Relaxed crystal structures

ScInN2 (Pmc21), relaxed in r2SCAN:
{"group": "Pmc2_1", "cell": {"a": 3.549, "b": 6.116, "c": 5.504}, "sites": [["Sc", "2a", 0, 0.1701, 0], ["In", "2b", 0.5, 0.3296, 0.4987], ["N", "2a", 0, 0.1562, 0.6177], ["N", "2b", 0.5, 0.3298, 0.1023]]}

ScGaN2 (Pmc21), relaxed in r2SCAN:
{"group": "Pmc2_1", "cell": {"a": 3.357, "b": 5.911, "c": 5.153}, "sites": [["Sc", "2a", 0, 0.1763, 0], ["Ga", "2b", 0.5, 0.3367, 0.4892], ["N", "2a", 0, 0.1744, 0.5867], ["N", "2b", 0.5, 0.3541, 0.1117]]}

YAlN2 (Pmc21), relaxed in r2SCAN:
{"group": "Pmc2_1", "cell": {"a": 3.444, "b": 6.126, "c": 5.248}, "sites": [["Y", "2a", 0, 0.1883, 0], ["Al", "2b", 0.5, 0.3413, 0.4795], ["N", "2a", 0, 0.1887, 0.5506], ["N", "2b", 0.5, 0.3811, 0.1265]]}

YGaN2 (Pmc21), relaxed in r2SCAN:
{"group": "Pmc2_1", "cell": {"a": 3.512, "b": 6.265, "c": 5.242}, "sites": [["Y", "2a", 0, 0.1867, 0], ["Ga", "2b", 0.5, 0.3393, 0.4805], ["N", "2a", 0, 0.1801, 0.5532], ["N", "2b", 0.5, 0.3752, 0.1136]]}

ScInN2 (P-4m2), relaxed in r2SCAN:
{"group": "P-4m2", "cell": {"a": 3.508, "c": 4.874}, "sites": [["Sc", "1a", 0, 0, 0], ["In", "1c", 0.5, 0.5, 0.5], ["N", "2g", 0, 0.5, 0.2373]]}

YInN2 (Pmma), relaxed in r2SCAN:
{"group": "Pmma", "cell": {"a": 4.86, "b": 3.866, "c": 6.784}, "sites": [["Y", "2e", 0.25, 0, 0.1786], ["In", "2f", 0.25, 0.5, 0.666], ["N", "2e", 0.25, 0, 0.8345], ["N", "2f", 0.25, 0.5, 0.3484]]}

YInN2 (Pna21), relaxed in r2SCAN:
{"group": "Pna2_1", "cell": {"a": 6.448, "b": 7.454, "c": 5.555}, "sites": [["Y", "4a", 0.0945, 0.1253, 0], ["In", "4a", 0.079, 0.6272, 0.0066], ["N", "4a", 0.0899, 0.1276, 0.4135], ["N", "4a", 0.0684, 0.6192, 0.3987]]}
